Relaxed structures: Fm-3m Al(110) on R3m NiS(11-20)

9 cells of Al(110) on 6 of NiS(11-20), with [3-3-2] along [0001]; the film is strained by +1.5% and +0.1% in the plane and −0.5% along its normal. The learned potential PET-MAD placed the film on the substrate, for up to three pairs of terminations. DFT then relaxed up to 6 Å on each side of the interface, with the rest of the substrate held and the rest of the film rigid, and the same atoms of each slab alone.

The interface (Al81Ni54S54), relaxed in r2SCAN+rVV10:
189
Lattice="-9.3529 0 0 -4.1568 -10.9366 0 0 0 40.32" pbc="T T F"
S -10.335 -10.03 7.365
S -7.218 -10.03 7.365
S -4.1 -10.03 7.365
S -8.257 -4.561 7.365
S -5.139 -4.561 7.365
S -2.022 -4.561 7.365
Ni -9.853 -6.003 8.125
Ni -6.735 -6.003 8.125
Ni -3.618 -6.003 8.125
Ni -7.775 -0.535 8.125
Ni -4.657 -0.535 8.125
Ni -1.539 -0.535 8.125
Ni -11.815 -9.172 8.75
Ni -8.698 -9.172 8.75
Ni -5.58 -9.172 8.75
Ni -9.737 -3.703 8.75
Ni -6.619 -3.703 8.75
Ni -3.502 -3.703 8.75
S -11.432 -7.117 9.075
S -8.315 -7.117 9.075
S -5.197 -7.117 9.075
S -9.354 -1.648 9.075
S -6.236 -1.648 9.075
S -3.119 -1.648 9.075
S -11.946 -9.992 10.763
S -8.828 -9.992 10.763
S -5.711 -9.992 10.763
S -9.867 -4.524 10.763
S -6.75 -4.524 10.763
S -3.632 -4.524 10.763
Ni -11.465 -6.188 11.099
Ni -8.347 -6.188 11.099
Ni -5.229 -6.188 11.099
Ni -9.386 -0.72 11.099
Ni -6.269 -0.72 11.099
Ni -3.151 -0.72 11.099
Ni -10.395 -9.497 12.331
Ni -7.278 -9.497 12.331
Ni -4.16 -9.497 12.331
S -9.946 -7.308 12.331
S -6.828 -7.308 12.331
S -3.71 -7.308 12.331
Ni -8.317 -4.029 12.331
Ni -5.199 -4.029 12.331
Ni -2.082 -4.029 12.331
S -7.867 -1.84 12.331
S -4.75 -1.84 12.331
S -1.632 -1.84 12.331
Ni -11.435 -6.188 13.578
Ni -8.317 -6.188 13.578
Ni -5.199 -6.188 13.578
Ni -9.356 -0.72 13.578
Ni -6.239 -0.72 13.578
Ni -3.121 -0.72 13.578
S -12.024 -10.017 13.925
S -8.906 -10.017 13.925
S -5.789 -10.017 13.925
S -9.946 -4.548 13.925
S -6.828 -4.548 13.925
S -3.71 -4.548 13.925
S -10.986 -7.269 15.496
S -7.875 -7.285 15.47
S -4.752 -7.276 15.476
S -8.879 -1.817 15.494
S -5.757 -1.791 15.509
S -2.636 -1.831 15.457
Ni -12.485 -8.906 15.806
Ni -9.38 -8.918 15.801
Ni -6.245 -8.906 15.79
Ni -10.381 -3.441 15.815
Ni -7.244 -3.428 15.815
Ni -4.137 -3.438 15.806
S -7.896 -10.032 17.042
Ni -6.266 -6.739 17.041
S -8.899 -4.589 17.023
S -11.027 -10.049 17.071
S -4.777 -10.036 17.076
Ni -9.338 -6.76 17.079
Ni -3.096 -6.73 17.095
S -5.776 -4.555 17.058
S -2.653 -4.578 17.07
Ni -7.177 -1.29 17.141
Ni -4.059 -1.279 17.07
Ni -0.949 -1.291 17.12
Ni -12.545 -8.897 18.242
Ni -6.28 -8.894 18.242
Ni -9.446 -8.934 18.253
Ni -10.347 -3.499 18.306
Ni -7.287 -3.504 18.256
Ni -4.115 -3.452 18.258
S -2.515 -1.864 18.648
S -7.86 -7.343 18.716
S -4.765 -7.186 18.661
S -10.934 -7.348 18.77
S -8.71 -1.885 18.756
S -5.577 -1.805 18.866
Ni -3.755 -0.473 19.742
S -9.457 -9.927 20.238
S -6.348 -9.943 20.194
S -12.723 -9.825 20.198
S -10.146 -4.604 20.227
S -7.053 -4.527 20.184
S -3.989 -4.364 20.276
Ni -5.318 -6.108 20.602
Ni -7.915 -6.507 20.823
Ni -8.319 -1.092 20.77
Al -3.505 -7.587 21.017
Ni -10.515 -6.777 20.97
Ni -5.738 -1.026 21.095
Al -8.632 -3.433 21.46
Al -5.592 -3.28 21.528
Al -6.27 -8.022 21.61
Al -0.876 -0.177 21.733
Al -2.366 -4.938 21.784
Al -11.26 -10.004 21.863
Al -8.888 -8.465 21.862
Al -3.403 -1.478 21.913
Al -6.101 -5.434 23.009
Al -8.81 -6.154 23.092
Al -7.788 -1.426 23.059
Al -11.242 -7.483 23.19
Al -1.256 -2.568 23.232
Al -6.985 -9.974 23.365
Al -4.383 -8.765 23.377
Al -5.288 -0.284 23.385
Al -3.795 -3.804 23.546
Al -8.319 -3.837 24.362
Al -11.609 -9.961 24.613
Al -9.124 -8.678 24.605
Al -6.58 -7.534 24.627
Al -10.868 -5.03 24.596
Al -0.643 -0.245 24.624
Al -4.014 -6.296 24.651
Al -5.879 -2.658 24.673
Al -3.241 -1.433 24.759
Al -11.244 -7.506 26.031
Al -8.711 -6.24 25.998
Al -6.19 -5.055 25.98
Al -1.067 -2.688 26.029
Al -7.931 -1.433 26.039
Al -6.967 -9.915 26.072
Al -4.438 -8.726 26.084
Al -5.369 -0.19 26.101
Al -3.636 -3.879 26.154
Al -11.659 -9.932 27.454
Al -9.118 -8.716 27.454
Al -6.578 -7.501 27.454
Al -4.038 -6.286 27.454
Al -10.85 -5.071 27.454
Al -8.31 -3.856 27.454
Al -5.77 -2.64 27.454
Al -3.23 -1.425 27.454
Al -0.689 -0.21 27.454
Al -6.983 -9.933 28.885
Al -4.442 -8.718 28.885
Al -11.255 -7.503 28.885
Al -8.715 -6.288 28.885
Al -6.174 -5.073 28.885
Al -3.634 -3.857 28.885
Al -1.094 -2.642 28.885
Al -7.907 -1.427 28.885
Al -5.366 -0.212 28.885
Al -11.659 -9.934 30.243
Al -9.119 -8.719 30.243
Al -6.579 -7.503 30.243
Al -4.038 -6.288 30.243
Al -10.851 -5.073 30.243
Al -8.311 -3.858 30.243
Al -5.77 -2.643 30.243
Al -3.23 -1.428 30.243
Al -0.69 -0.212 30.243
Al -6.99 -9.937 31.71
Al -4.45 -8.722 31.71
Al -11.263 -7.507 31.71
Al -8.722 -6.292 31.71
Al -6.182 -5.076 31.71
Al -3.642 -3.861 31.71
Al -1.101 -2.646 31.71
Al -7.914 -1.431 31.71
Al -5.374 -0.216 31.71
Al -11.666 -9.939 33.005
Al -9.126 -8.724 33.005
Al -6.585 -7.508 33.005
Al -4.045 -6.293 33.005
Al -10.858 -5.078 33.005
Al -8.317 -3.863 33.005
Al -5.777 -2.648 33.005
Al -3.237 -1.433 33.005
Al -0.696 -0.217 33.005

The strained slab of Fm-3m Al(110) alone (Al81), relaxed in r2SCAN+rVV10:
81
Lattice="-9.3529 0 0 -4.1568 -10.9366 0 0 0 25.6" pbc="T T F"
Al -11.623 -9.905 7.157
Al -9.082 -8.69 7.157
Al -6.542 -7.474 7.157
Al -4.002 -6.259 7.157
Al -10.814 -5.044 7.157
Al -8.274 -3.829 7.157
Al -5.734 -2.614 7.157
Al -3.194 -1.399 7.157
Al -0.653 -0.183 7.157
Al -6.946 -9.905 8.469
Al -4.406 -8.69 8.469
Al -11.219 -7.474 8.469
Al -8.678 -6.259 8.469
Al -6.138 -5.044 8.469
Al -3.598 -3.829 8.469
Al -1.058 -2.614 8.469
Al -7.87 -1.399 8.469
Al -5.33 -0.183 8.469
Al -11.622 -9.904 9.938
Al -9.082 -8.689 9.938
Al -6.541 -7.474 9.938
Al -4.001 -6.259 9.938
Al -10.814 -5.044 9.938
Al -8.273 -3.829 9.938
Al -5.733 -2.613 9.938
Al -3.193 -1.398 9.938
Al -0.652 -0.183 9.938
Al -6.945 -9.904 11.338
Al -4.405 -8.689 11.338
Al -11.217 -7.474 11.338
Al -8.677 -6.259 11.338
Al -6.137 -5.043 11.338
Al -3.596 -3.828 11.338
Al -1.056 -2.613 11.338
Al -7.869 -1.398 11.338
Al -5.329 -0.183 11.338
Al -11.621 -9.904 12.793
Al -9.08 -8.689 12.793
Al -6.54 -7.473 12.793
Al -4 -6.258 12.793
Al -10.812 -5.043 12.793
Al -8.272 -3.828 12.793
Al -5.732 -2.613 12.793
Al -3.191 -1.398 12.793
Al -0.651 -0.182 12.793
Al -6.945 -9.906 14.225
Al -4.404 -8.69 14.225
Al -11.217 -7.475 14.225
Al -8.677 -6.26 14.225
Al -6.136 -5.045 14.225
Al -3.596 -3.83 14.225
Al -1.056 -2.615 14.225
Al -7.869 -1.399 14.225
Al -5.328 -0.184 14.225
Al -11.621 -9.906 15.582
Al -9.081 -8.691 15.582
Al -6.541 -7.476 15.582
Al -4 -6.261 15.582
Al -10.813 -5.045 15.582
Al -8.273 -3.83 15.582
Al -5.732 -2.615 15.582
Al -3.192 -1.4 15.582
Al -0.652 -0.185 15.582
Al -6.952 -9.909 17.05
Al -4.412 -8.694 17.05
Al -11.225 -7.479 17.05
Al -8.684 -6.264 17.05
Al -6.144 -5.049 17.05
Al -3.604 -3.834 17.05
Al -1.063 -2.618 17.05
Al -7.876 -1.403 17.05
Al -5.336 -0.188 17.05
Al -11.628 -9.911 18.344
Al -9.088 -8.696 18.344
Al -6.547 -7.481 18.344
Al -4.007 -6.266 18.344
Al -10.82 -5.05 18.344
Al -8.279 -3.835 18.344
Al -5.739 -2.62 18.344
Al -3.199 -1.405 18.344
Al -0.658 -0.19 18.344

The interface (Al81Ni54S54), relaxed in r2SCAN+rVV10:
189
Lattice="-9.3529 0 0 -4.1568 -10.9366 0 0 0 40.32" pbc="T T F"
S -11.745 -7.311 7.422
S -8.627 -7.311 7.422
S -5.509 -7.311 7.422
S -9.666 -1.843 7.422
S -6.549 -1.843 7.422
S -3.431 -1.843 7.422
Ni -10.214 -8.627 8.075
Ni -7.096 -8.627 8.075
Ni -3.978 -8.627 8.075
Ni -8.135 -3.159 8.075
Ni -5.017 -3.159 8.075
Ni -1.9 -3.159 8.075
S -11.817 -9.979 8.975
S -8.699 -9.979 8.975
S -5.582 -9.979 8.975
S -9.738 -4.511 8.975
S -6.621 -4.511 8.975
S -3.503 -4.511 8.975
Ni -11.566 -6.294 9.39
Ni -8.449 -6.294 9.39
Ni -5.331 -6.294 9.39
Ni -9.488 -0.825 9.39
Ni -6.37 -0.825 9.39
Ni -3.253 -0.825 9.39
Ni -10.332 -9.51 10.638
Ni -7.214 -9.51 10.638
Ni -4.096 -9.51 10.638
Ni -8.253 -4.042 10.638
Ni -5.135 -4.042 10.638
Ni -2.018 -4.042 10.638
S -10.027 -7.311 10.674
S -6.91 -7.311 10.674
S -3.792 -7.311 10.674
S -7.949 -1.842 10.674
S -4.831 -1.842 10.674
S -1.714 -1.842 10.674
Ni -11.472 -6.175 11.886
Ni -8.354 -6.175 11.886
Ni -5.236 -6.175 11.886
Ni -9.393 -0.707 11.886
Ni -6.276 -0.707 11.886
Ni -3.158 -0.707 11.886
S -12.024 -10.017 12.235
S -8.906 -10.017 12.235
S -5.789 -10.017 12.235
S -9.946 -4.548 12.235
S -6.828 -4.548 12.235
S -3.71 -4.548 12.235
S -10.985 -7.282 13.784
S -7.867 -7.282 13.784
S -4.75 -7.282 13.784
S -8.906 -1.814 13.784
S -5.789 -1.814 13.784
S -2.671 -1.814 13.784
Ni -12.474 -8.922 14.131
Ni -9.356 -8.922 14.131
Ni -6.239 -8.922 14.131
Ni -10.395 -3.454 14.131
Ni -7.278 -3.454 14.131
Ni -4.16 -3.454 14.131
S -2.656 -4.572 15.344
S -4.752 -10.054 15.385
S -11.001 -10.039 15.394
S -7.872 -10.044 15.372
Ni -9.347 -6.752 15.374
Ni -6.236 -6.769 15.379
Ni -3.119 -6.772 15.368
S -8.91 -4.56 15.392
S -5.806 -4.568 15.376
Ni -7.282 -1.293 15.387
Ni -4.149 -1.29 15.39
Ni -1.038 -1.307 15.393
Ni -9.365 -8.905 16.605
Ni -6.256 -8.943 16.61
Ni -7.295 -3.429 16.643
Ni -4.17 -3.448 16.581
Ni -12.465 -8.918 16.658
Ni -10.389 -3.449 16.66
S -10.957 -7.284 16.945
S -7.847 -7.264 16.981
S -4.756 -7.321 16.958
S -8.897 -1.786 17.02
S -5.796 -1.79 16.987
S -2.661 -1.848 17.012
S -3.727 -4.732 18.311
S -5.847 -10.066 18.498
S -8.919 -10.038 18.475
S -9.937 -4.607 18.552
S -6.815 -4.484 18.566
S -12.001 -9.971 18.669
Ni -5.305 -6.133 18.89
Ni -3.114 -0.681 18.901
Ni -9.377 -0.538 18.929
Ni -11.466 -6.08 18.951
Ni -8.31 -6.034 18.964
Ni -6.286 -0.603 18.957
Ni -4.967 -3.795 19.73
S -3.72 -7.35 19.835
Ni -7.375 -9.329 19.892
S -9.935 -7.288 19.934
S -4.7 -1.7 20.046
Ni -10.254 -9.425 20.125
S -6.832 -7.226 20.115
S -7.863 -1.693 20.205
S -1.696 -2.091 20.259
Ni -7.211 -3.673 20.603
Al -2.814 -4.157 20.701
Ni -12.952 -9.48 20.751
Ni -9.73 -4.052 20.773
Al -0.34 -0.802 21.512
Al -7.817 -5.585 21.652
Al -6.955 -0.091 21.688
Al -5.929 -8.98 21.757
Al -10.451 -6.158 21.848
Al -8.571 -9.957 21.853
Al -5.339 -4.198 21.964
Al -3.577 -7.372 22.063
Al -7.456 -2.771 22.935
Al -10.753 -8.674 23.11
Al -4.876 -1.493 23.056
Al -3.853 -9.863 23.227
Al -9.976 -3.852 23.167
Al -8.282 -7.566 23.321
Al -5.732 -6.451 23.348
Al -3.166 -5.034 23.335
Al -2.398 -0.27 23.266
Al -9.517 -1.447 24.407
Al -6.993 -0.279 24.472
Al -8.666 -9.98 24.637
Al -6.094 -8.817 24.611
Al -10.369 -6.269 24.649
Al -7.843 -5.051 24.599
Al -5.317 -3.833 24.626
Al -2.737 -2.631 24.555
Al -3.541 -7.517 24.733
Al -3.946 -10 26.015
Al -10.758 -8.746 26.017
Al -8.235 -7.511 26.042
Al -9.955 -3.826 26.021
Al -7.441 -2.603 25.957
Al -4.893 -1.441 25.966
Al -2.329 -0.262 26.025
Al -5.71 -6.303 26.052
Al -3.168 -5.067 26.078
Al -8.632 -9.945 27.427
Al -6.091 -8.73 27.427
Al -3.551 -7.515 27.427
Al -10.364 -6.3 27.427
Al -7.823 -5.085 27.427
Al -5.283 -3.869 27.427
Al -2.743 -2.654 27.427
Al -9.555 -1.439 27.427
Al -7.015 -0.224 27.427
Al -3.956 -9.947 28.858
Al -10.768 -8.732 28.858
Al -8.228 -7.517 28.858
Al -5.688 -6.301 28.858
Al -3.148 -5.086 28.858
Al -9.96 -3.871 28.858
Al -7.42 -2.656 28.858
Al -4.88 -1.441 28.858
Al -2.339 -0.226 28.858
Al -8.632 -9.948 30.216
Al -6.092 -8.732 30.216
Al -3.552 -7.517 30.216
Al -10.364 -6.302 30.216
Al -7.824 -5.087 30.216
Al -5.284 -3.872 30.216
Al -2.744 -2.656 30.216
Al -9.556 -1.441 30.216
Al -7.016 -0.226 30.216
Al -3.963 -9.951 31.684
Al -10.776 -8.736 31.684
Al -8.236 -7.521 31.684
Al -5.695 -6.306 31.684
Al -3.155 -5.09 31.684
Al -9.968 -3.875 31.684
Al -7.427 -2.66 31.684
Al -4.887 -1.445 31.684
Al -2.347 -0.23 31.684
Al -8.639 -9.953 32.978
Al -6.099 -8.737 32.978
Al -3.558 -7.522 32.978
Al -10.371 -6.307 32.978
Al -7.831 -5.092 32.978
Al -5.29 -3.877 32.978
Al -2.75 -2.662 32.978
Al -9.563 -1.446 32.978
Al -7.022 -0.231 32.978

The interface (Al81Ni54S54), relaxed in r2SCAN+rVV10:
189
Lattice="-9.3529 0 0 -4.1568 -10.9366 0 0 0 40.32" pbc="T T F"
S -12.401 -10.261 7.299
S -9.284 -10.261 7.299
S -6.166 -10.261 7.299
S -10.323 -4.793 7.299
S -7.205 -4.793 7.299
S -4.088 -4.793 7.299
Ni -8.799 -6.23 7.932
Ni -5.681 -6.23 7.932
Ni -2.564 -6.23 7.932
Ni -6.721 -0.761 7.932
Ni -3.603 -0.761 7.932
Ni -0.485 -0.761 7.932
S -10.374 -7.402 8.853
S -7.256 -7.402 8.853
S -4.139 -7.402 8.853
S -8.296 -1.934 8.853
S -5.178 -1.934 8.853
S -2.06 -1.934 8.853
Ni -10.513 -9.557 9.055
Ni -7.395 -9.557 9.055
Ni -4.278 -9.557 9.055
Ni -8.434 -4.088 9.055
Ni -5.317 -4.088 9.055
Ni -2.199 -4.088 9.055
Ni -11.422 -6.136 10.397
Ni -8.305 -6.136 10.397
Ni -5.187 -6.136 10.397
Ni -9.344 -0.667 10.397
Ni -6.226 -0.667 10.397
Ni -3.109 -0.667 10.397
S -12.05 -9.99 10.619
S -8.933 -9.99 10.619
S -5.815 -9.99 10.619
S -9.972 -4.522 10.619
S -6.854 -4.522 10.619
S -3.736 -4.522 10.619
S -10.985 -7.282 12.202
S -7.867 -7.282 12.202
S -4.75 -7.282 12.202
S -8.906 -1.814 12.202
S -5.789 -1.814 12.202
S -2.671 -1.814 12.202
Ni -12.474 -8.922 12.548
Ni -9.356 -8.922 12.548
Ni -6.239 -8.922 12.548
Ni -10.395 -3.454 12.548
Ni -7.278 -3.454 12.548
Ni -4.16 -3.454 12.548
S -10.985 -10.042 13.795
S -7.867 -10.042 13.795
S -4.75 -10.042 13.795
Ni -9.356 -6.763 13.795
Ni -6.239 -6.763 13.795
Ni -3.121 -6.763 13.795
S -8.906 -4.574 13.795
S -5.789 -4.574 13.795
S -2.671 -4.574 13.795
Ni -7.278 -1.295 13.795
Ni -4.16 -1.295 13.795
Ni -1.043 -1.295 13.795
Ni -12.474 -8.922 15.042
Ni -9.356 -8.922 15.042
Ni -6.239 -8.922 15.042
Ni -10.395 -3.454 15.042
Ni -7.278 -3.454 15.042
Ni -4.16 -3.454 15.042
S -10.959 -7.266 15.397
S -7.886 -7.258 15.391
S -4.748 -7.307 15.443
S -8.902 -1.807 15.387
S -5.8 -1.829 15.393
S -2.676 -1.841 15.389
S -12.119 -9.955 16.945
S -9.007 -10.016 16.896
S -5.858 -10.031 16.914
S -3.682 -4.714 16.894
S -6.821 -4.63 16.93
S -9.87 -4.383 17.081
Ni -11.219 -6.088 17.224
Ni -6.319 -0.706 17.242
Ni -3.171 -0.723 17.226
Ni -8.499 -6.122 17.317
Ni -9.393 -0.702 17.261
Ni -5.263 -6.237 17.398
Ni -7.422 -9.508 18.406
S -7.135 -7.358 18.435
Ni -5.049 -4.004 18.429
Ni -2.147 -3.98 18.411
Ni -10.487 -9.483 18.465
Ni -4.281 -9.475 18.512
S -4.795 -1.826 18.495
Ni -8.191 -4.018 18.563
S -7.967 -1.848 18.617
S -1.733 -1.848 18.588
S -10.261 -7.3 18.831
S -4.192 -7.304 19.056
Ni -6.322 -0.765 19.727
Ni -9.534 -0.727 19.732
Ni -3.245 -0.665 19.698
Ni -2.474 -6.191 19.776
Ni -5.933 -6.315 19.941
S -12.033 -10.113 20.021
S -5.847 -9.937 20.049
Ni -8.478 -6.633 20.011
S -6.476 -4.209 20.047
S -8.96 -10.042 20.064
S -3.33 -4.221 20.281
S -9.284 -4.65 20.87
Al -9.022 -2.404 21.348
Al -4.284 -6.087 21.666
Al -9.316 -8.371 21.757
Al -6.227 -2.364 21.754
Al -6.859 -7.221 21.903
Al -1.889 -4.604 22.01
Al -3.687 -1.174 21.997
Al -1.02 -0.038 22.014
Al -11.905 -9.49 22.172
Al -11.506 -7.075 23.18
Al -8.975 -5.873 23.152
Al -7.311 -9.594 23.315
Al -4.74 -8.38 23.314
Al -6.497 -4.736 23.347
Al -4.073 -3.509 23.327
Al -9.832 -10.797 23.353
Al -1.498 -2.303 23.432
Al -8.158 -1.058 23.431
Al -4.346 -5.948 24.648
Al -9.421 -8.317 24.68
Al -6.897 -7.144 24.722
Al -1.815 -4.725 24.735
Al -8.64 -3.536 24.672
Al -6.119 -2.297 24.744
Al -5.175 -10.79 24.766
Al -11.976 -9.543 24.84
Al -3.576 -1.078 24.785
Al -9.839 -10.772 26.149
Al -7.306 -9.558 26.123
Al -4.774 -8.342 26.13
Al -11.571 -7.122 26.101
Al -9.03 -5.935 26.112
Al -6.5 -4.733 26.13
Al -3.969 -3.529 26.133
Al -1.43 -2.31 26.167
Al -8.237 -1.085 26.175
Al -5.173 -10.794 27.547
Al -11.986 -9.579 27.547
Al -9.446 -8.364 27.547
Al -6.905 -7.148 27.547
Al -4.365 -5.933 27.547
Al -1.825 -4.718 27.547
Al -8.637 -3.503 27.547
Al -6.097 -2.288 27.547
Al -3.557 -1.073 27.547
Al -9.851 -10.796 28.979
Al -7.31 -9.581 28.979
Al -4.77 -8.365 28.979
Al -11.583 -7.15 28.979
Al -9.042 -5.935 28.979
Al -6.502 -4.72 28.979
Al -3.962 -3.505 28.979
Al -1.421 -2.289 28.979
Al -8.234 -1.074 28.979
Al -5.174 -10.796 30.336
Al -11.987 -9.581 30.336
Al -9.447 -8.366 30.336
Al -6.906 -7.151 30.336
Al -4.366 -5.936 30.336
Al -1.826 -4.72 30.336
Al -8.638 -3.505 30.336
Al -6.098 -2.29 30.336
Al -3.558 -1.075 30.336
Al -9.858 -10.8 31.804
Al -7.318 -9.585 31.804
Al -4.777 -8.369 31.804
Al -11.59 -7.154 31.804
Al -9.05 -5.939 31.804
Al -6.509 -4.724 31.804
Al -3.969 -3.509 31.804
Al -1.429 -2.293 31.804
Al -8.242 -1.078 31.804
Al -5.181 -10.801 33.099
Al -11.993 -9.586 33.099
Al -9.453 -8.371 33.099
Al -6.913 -7.156 33.099
Al -4.372 -5.941 33.099
Al -1.832 -4.725 33.099
Al -8.645 -3.51 33.099
Al -6.104 -2.295 33.099
Al -3.564 -1.08 33.099
